Relaxed structures from a DFT study of the reaction SiH3* + H* → SiH2* + H2(g) (elimination from an adsorbed fragment; the group's H leaves with the other site's H) at the two atoms of one dimer (Si-SiH3 and Si-H) on otherwise H-covered Si(001)-2×1

They can include metastable forms and reference structures, such as a clean host or a free molecule. Learned potentials proposed many of the starting structures, and made any amorphous part.

A slab (H50Si113), relaxed in r2SCAN+rVV10 with the first 64 atoms held:
163
Lattice="15.3748 0 0 0 15.3748 0 0 0 25" pbc="T T F"
H 1.922 0.789 6
H 5.766 0.789 6
H 9.609 0.789 6
H 13.453 0.789 6
H 1.922 3.055 6
H 5.766 3.055 6
H 9.609 3.055 6
H 13.453 3.055 6
H 1.922 4.633 6
H 5.766 4.633 6
H 9.609 4.633 6
H 13.453 4.633 6
H 1.922 6.899 6
H 5.766 6.899 6
H 9.609 6.899 6
H 13.453 6.899 6
H 1.922 8.476 6
H 5.766 8.476 6
H 9.609 8.476 6
H 13.453 8.476 6
H 1.922 10.742 6
H 5.766 10.742 6
H 9.609 10.742 6
H 13.453 10.742 6
H 1.922 12.32 6
H 5.766 12.32 6
H 9.609 12.32 6
H 13.453 12.32 6
H 1.922 14.586 6
H 5.766 14.586 6
H 9.609 14.586 6
H 13.453 14.586 6
Si 1.922 1.922 6.968
Si 5.766 1.922 6.968
Si 9.609 1.922 6.968
Si 13.453 1.922 6.968
Si 1.922 5.766 6.968
Si 5.766 5.766 6.968
Si 9.609 5.766 6.968
Si 13.453 5.766 6.968
Si 1.922 9.609 6.968
Si 5.766 9.609 6.968
Si 9.609 9.609 6.968
Si 13.453 9.609 6.968
Si 1.922 13.453 6.968
Si 5.766 13.453 6.968
Si 9.609 13.453 6.968
Si 13.453 13.453 6.968
Si 0 1.922 8.327
Si 3.844 1.922 8.327
Si 7.687 1.922 8.327
Si 11.531 1.922 8.327
Si 0 5.766 8.327
Si 3.844 5.766 8.327
Si 7.687 5.766 8.327
Si 11.531 5.766 8.327
Si 0 9.609 8.327
Si 3.844 9.609 8.327
Si 7.687 9.609 8.327
Si 11.531 9.609 8.327
Si 0 13.453 8.327
Si 3.844 13.453 8.327
Si 7.687 13.453 8.327
Si 11.531 13.453 8.327
Si 3.876 0 9.684
Si 7.654 0 9.684
Si 11.564 0 9.684
Si 15.342 0 9.684
Si 3.877 3.844 9.684
Si 7.654 3.844 9.684
Si 11.565 3.843 9.683
Si 15.342 3.844 9.684
Si 3.876 7.687 9.684
Si 7.654 7.687 9.684
Si 11.563 7.687 9.684
Si 15.342 7.687 9.684
Si 3.877 11.531 9.684
Si 7.654 11.531 9.684
Si 11.565 11.531 9.683
Si 15.342 11.531 9.684
Si 1.922 0 10.958
Si 9.609 0 10.958
Si 1.922 3.844 10.958
Si 9.61 3.842 10.956
Si 1.922 7.687 10.959
Si 9.609 7.687 10.958
Si 1.922 11.531 10.958
Si 9.61 11.533 10.956
Si 5.765 0 11.125
Si 13.452 0 11.126
Si 5.765 3.845 11.127
Si 13.453 3.843 11.125
Si 5.765 7.687 11.126
Si 13.452 7.687 11.126
Si 5.765 11.53 11.127
Si 13.453 11.532 11.125
Si 1.921 1.922 12.274
Si 9.609 1.922 12.273
Si 1.922 5.765 12.275
Si 9.61 5.763 12.272
Si 1.922 9.609 12.275
Si 9.61 9.612 12.271
Si 1.922 13.453 12.274
Si 9.609 13.453 12.273
Si 5.765 1.922 12.527
Si 13.452 1.922 12.528
Si 5.765 5.767 12.529
Si 13.452 5.764 12.526
Si 5.765 9.608 12.529
Si 13.452 9.611 12.526
Si 5.765 13.453 12.527
Si 13.452 13.453 12.528
Si 0.109 1.922 13.768
Si 3.734 1.922 13.768
Si 7.796 1.922 13.766
Si 11.421 1.922 13.768
Si 0.107 5.764 13.766
Si 3.733 5.766 13.771
Si 7.799 5.767 13.764
Si 11.42 5.762 13.766
Si 0.107 9.61 13.766
Si 3.733 9.608 13.771
Si 7.8 9.608 13.764
Si 11.421 9.612 13.766
Si 0.109 13.453 13.767
Si 3.734 13.453 13.768
Si 7.796 13.453 13.766
Si 11.421 13.453 13.768
Si 0.717 0 14.987
Si 3.126 0 14.987
Si 8.404 0 14.986
Si 10.812 0 14.987
Si 0.717 3.844 14.987
Si 3.126 3.843 14.988
Si 8.402 3.843 14.986
Si 10.811 3.843 14.989
Si 0.71 7.687 14.983
Si 3.117 7.687 14.989
Si 8.404 7.687 14.994
Si 10.813 7.687 14.98
Si 0.717 11.531 14.987
Si 3.125 11.531 14.988
Si 8.402 11.531 14.986
Si 10.81 11.531 14.989
H 0.182 -0.001 16.38
H 3.661 0 16.381
H 7.868 0 16.379
H 11.347 0 16.381
H 0.181 3.844 16.38
H 3.66 3.843 16.382
H 7.864 3.838 16.379
H 11.346 3.845 16.382
H 0.175 7.687 16.377
H 3.636 7.687 16.388
H 11.346 7.688 16.375
H 0.181 11.53 16.38
H 3.66 11.532 16.382
H 7.864 11.535 16.379
H 11.346 11.53 16.382
H 6.099 7.712 17.167
Si 7.586 7.69 17.181
H 8.039 6.474 17.904
H 8.073 8.889 17.912

A slab (H48Si113), relaxed in r2SCAN+rVV10 with the first 64 atoms held:
161
Lattice="15.3748 0 0 0 15.3748 0 0 0 25" pbc="T T F"
H 1.922 0.789 6
H 5.766 0.789 6
H 9.609 0.789 6
H 13.453 0.789 6
H 1.922 3.055 6
H 5.766 3.055 6
H 9.609 3.055 6
H 13.453 3.055 6
H 1.922 4.633 6
H 5.766 4.633 6
H 9.609 4.633 6
H 13.453 4.633 6
H 1.922 6.899 6
H 5.766 6.899 6
H 9.609 6.899 6
H 13.453 6.899 6
H 1.922 8.476 6
H 5.766 8.476 6
H 9.609 8.476 6
H 13.453 8.476 6
H 1.922 10.742 6
H 5.766 10.742 6
H 9.609 10.742 6
H 13.453 10.742 6
H 1.922 12.32 6
H 5.766 12.32 6
H 9.609 12.32 6
H 13.453 12.32 6
H 1.922 14.586 6
H 5.766 14.586 6
H 9.609 14.586 6
H 13.453 14.586 6
Si 1.922 1.922 6.968
Si 5.766 1.922 6.968
Si 9.609 1.922 6.968
Si 13.453 1.922 6.968
Si 1.922 5.766 6.968
Si 5.766 5.766 6.968
Si 9.609 5.766 6.968
Si 13.453 5.766 6.968
Si 1.922 9.609 6.968
Si 5.766 9.609 6.968
Si 9.609 9.609 6.968
Si 13.453 9.609 6.968
Si 1.922 13.453 6.968
Si 5.766 13.453 6.968
Si 9.609 13.453 6.968
Si 13.453 13.453 6.968
Si 0 1.922 8.327
Si 3.844 1.922 8.327
Si 7.687 1.922 8.327
Si 11.531 1.922 8.327
Si 0 5.766 8.327
Si 3.844 5.766 8.327
Si 7.687 5.766 8.327
Si 11.531 5.766 8.327
Si 0 9.609 8.327
Si 3.844 9.609 8.327
Si 7.687 9.609 8.327
Si 11.531 9.609 8.327
Si 0 13.453 8.327
Si 3.844 13.453 8.327
Si 7.687 13.453 8.327
Si 11.531 13.453 8.327
Si 3.876 0 9.684
Si 7.654 0 9.684
Si 11.564 0 9.684
Si 15.342 0 9.684
Si 3.875 3.843 9.683
Si 7.653 3.844 9.683
Si 11.565 3.843 9.683
Si 15.342 3.844 9.685
Si 3.877 7.687 9.684
Si 7.657 7.687 9.686
Si 11.565 7.687 9.683
Si 15.343 7.687 9.685
Si 3.875 11.532 9.683
Si 7.653 11.531 9.683
Si 11.565 11.532 9.683
Si 15.342 11.531 9.685
Si 1.922 0 10.959
Si 9.608 0 10.958
Si 1.922 3.844 10.959
Si 9.61 3.839 10.954
Si 1.923 7.687 10.96
Si 9.613 7.687 10.96
Si 1.922 11.53 10.959
Si 9.61 11.535 10.954
Si 5.765 0 11.126
Si 13.453 0 11.126
Si 5.763 3.842 11.124
Si 13.452 3.844 11.127
Si 5.765 7.687 11.126
Si 13.453 7.688 11.127
Si 5.763 11.532 11.124
Si 13.452 11.531 11.127
Si 1.922 1.922 12.274
Si 9.608 1.921 12.273
Si 1.924 5.766 12.276
Si 9.613 5.763 12.27
Si 1.924 9.609 12.276
Si 9.613 9.611 12.27
Si 1.921 13.453 12.275
Si 9.608 13.454 12.273
Si 5.764 1.922 12.527
Si 13.452 1.922 12.529
Si 5.761 5.764 12.525
Si 13.455 5.767 12.529
Si 5.76 9.611 12.525
Si 13.455 9.608 12.529
Si 5.764 13.453 12.527
Si 13.452 13.453 12.529
Si 0.109 1.922 13.768
Si 3.734 1.922 13.768
Si 7.795 1.922 13.767
Si 11.42 1.921 13.767
Si 0.111 5.765 13.769
Si 3.735 5.766 13.773
Si 7.796 5.758 13.751
Si 11.425 5.761 13.772
Si 0.111 9.609 13.769
Si 3.735 9.609 13.773
Si 7.795 9.617 13.751
Si 11.425 9.613 13.772
Si 0.109 13.453 13.769
Si 3.734 13.453 13.768
Si 7.795 13.453 13.767
Si 11.42 13.454 13.767
Si 10.775 7.687 14.945
Si 0.718 0 14.988
Si 3.126 0 14.988
Si 8.403 0 14.987
Si 10.811 0 14.987
Si 0.718 3.843 14.989
Si 3.127 3.843 14.99
Si 8.402 3.845 14.986
Si 10.81 3.84 14.989
Si 0.717 7.687 14.989
Si 3.126 7.687 14.993
Si 8.367 7.688 14.979
Si 0.718 11.531 14.989
Si 3.127 11.532 14.99
Si 8.402 11.53 14.986
Si 10.81 11.535 14.989
H 0.182 0 16.381
H 3.661 0.001 16.381
H 7.868 -0.001 16.38
H 11.347 0 16.381
H 0.181 3.843 16.382
H 3.662 3.842 16.384
H 7.865 3.848 16.379
H 11.345 3.839 16.383
H 0.181 7.687 16.382
H 3.653 7.687 16.389
H 0.182 11.531 16.382
H 3.663 11.533 16.384
H 7.864 11.526 16.378
H 11.344 11.536 16.383
Si 7.28 7.694 17.029
H 6.427 8.897 17.241
H 6.477 6.464 17.275

A slab (H48Si113), relaxed in r2SCAN+rVV10 with the first 64 atoms held:
161
Lattice="15.3748 0 0 0 15.3748 0 0 0 25" pbc="T T F"
H 1.922 0.789 6
H 5.766 0.789 6
H 9.609 0.789 6
H 13.453 0.789 6
H 1.922 3.055 6
H 5.766 3.055 6
H 9.609 3.055 6
H 13.453 3.055 6
H 1.922 4.633 6
H 5.766 4.633 6
H 9.609 4.633 6
H 13.453 4.633 6
H 1.922 6.899 6
H 5.766 6.899 6
H 9.609 6.899 6
H 13.453 6.899 6
H 1.922 8.476 6
H 5.766 8.476 6
H 9.609 8.476 6
H 13.453 8.476 6
H 1.922 10.742 6
H 5.766 10.742 6
H 9.609 10.742 6
H 13.453 10.742 6
H 1.922 12.32 6
H 5.766 12.32 6
H 9.609 12.32 6
H 13.453 12.32 6
H 1.922 14.586 6
H 5.766 14.586 6
H 9.609 14.586 6
H 13.453 14.586 6
Si 1.922 1.922 6.968
Si 5.766 1.922 6.968
Si 9.609 1.922 6.968
Si 13.453 1.922 6.968
Si 1.922 5.766 6.968
Si 5.766 5.766 6.968
Si 9.609 5.766 6.968
Si 13.453 5.766 6.968
Si 1.922 9.609 6.968
Si 5.766 9.609 6.968
Si 9.609 9.609 6.968
Si 13.453 9.609 6.968
Si 1.922 13.453 6.968
Si 5.766 13.453 6.968
Si 9.609 13.453 6.968
Si 13.453 13.453 6.968
Si 0 1.922 8.327
Si 3.844 1.922 8.327
Si 7.687 1.922 8.327
Si 11.531 1.922 8.327
Si 0 5.766 8.327
Si 3.844 5.766 8.327
Si 7.687 5.766 8.327
Si 11.531 5.766 8.327
Si 0 9.609 8.327
Si 3.844 9.609 8.327
Si 7.687 9.609 8.327
Si 11.531 9.609 8.327
Si 0 13.453 8.327
Si 3.844 13.453 8.327
Si 7.687 13.453 8.327
Si 11.531 13.453 8.327
Si 3.877 0 9.684
Si 7.655 0 9.684
Si 11.563 0 9.684
Si 15.342 0 9.684
Si 3.875 3.843 9.683
Si 7.652 3.842 9.679
Si 11.567 3.842 9.679
Si 15.343 3.843 9.683
Si 3.879 7.687 9.687
Si 7.661 7.687 9.69
Si 11.558 7.687 9.69
Si 15.339 7.687 9.687
Si 3.875 11.532 9.683
Si 7.652 11.533 9.679
Si 11.567 11.533 9.679
Si 15.343 11.532 9.683
Si 9.609 3.837 10.943
Si 9.609 11.538 10.943
Si 1.922 0 10.958
Si 9.609 0 10.96
Si 1.922 3.844 10.958
Si 1.922 7.687 10.959
Si 9.609 7.687 10.981
Si 1.922 11.531 10.958
Si 5.766 0 11.126
Si 13.453 0 11.125
Si 5.765 3.842 11.122
Si 13.454 3.842 11.123
Si 5.77 7.687 11.132
Si 13.448 7.687 11.132
Si 5.765 11.533 11.123
Si 13.454 11.533 11.123
Si 1.922 1.922 12.274
Si 9.609 1.924 12.27
Si 9.609 5.745 12.275
Si 1.922 5.765 12.275
Si 1.922 9.609 12.275
Si 9.609 9.63 12.275
Si 1.922 13.453 12.274
Si 9.609 13.451 12.27
Si 5.765 1.922 12.527
Si 13.454 1.922 12.527
Si 5.764 5.759 12.529
Si 13.455 5.759 12.529
Si 5.764 9.616 12.529
Si 13.455 9.616 12.529
Si 5.765 13.453 12.527
Si 13.454 13.453 12.527
Si 0.11 1.922 13.768
Si 3.734 1.922 13.768
Si 7.797 1.919 13.764
Si 11.421 1.919 13.764
Si 7.797 5.728 13.767
Si 11.421 5.728 13.767
Si 0.11 5.764 13.77
Si 3.733 5.764 13.77
Si 0.11 9.61 13.77
Si 3.733 9.61 13.769
Si 7.797 9.647 13.767
Si 11.421 9.647 13.767
Si 0.109 13.453 13.768
Si 3.734 13.453 13.768
Si 7.798 13.455 13.764
Si 11.421 13.455 13.764
Si 8.387 7.687 14.899
Si 10.831 7.688 14.899
Si 0.718 0 14.987
Si 3.126 0 14.987
Si 8.406 0 14.983
Si 10.813 0 14.983
Si 0.718 3.843 14.989
Si 3.126 3.843 14.989
Si 8.406 3.824 15.006
Si 10.813 3.824 15.006
Si 0.717 7.687 14.988
Si 3.126 7.687 14.988
Si 0.718 11.532 14.988
Si 3.126 11.532 14.989
Si 8.406 11.551 15.007
Si 10.813 11.551 15.007
H 0.183 -0.001 16.381
H 3.661 0 16.381
H 7.869 -0.001 16.376
H 11.35 0 16.376
H 0.182 3.842 16.382
H 3.662 3.842 16.382
H 7.863 3.821 16.397
H 11.356 3.822 16.397
H 0.183 7.687 16.382
H 3.661 7.688 16.382
H 0.182 11.532 16.382
H 3.662 11.533 16.382
H 7.862 11.553 16.397
H 11.356 11.553 16.398
Si 9.609 7.686 16.87
H 9.609 6.453 17.697
H 9.608 8.919 17.698
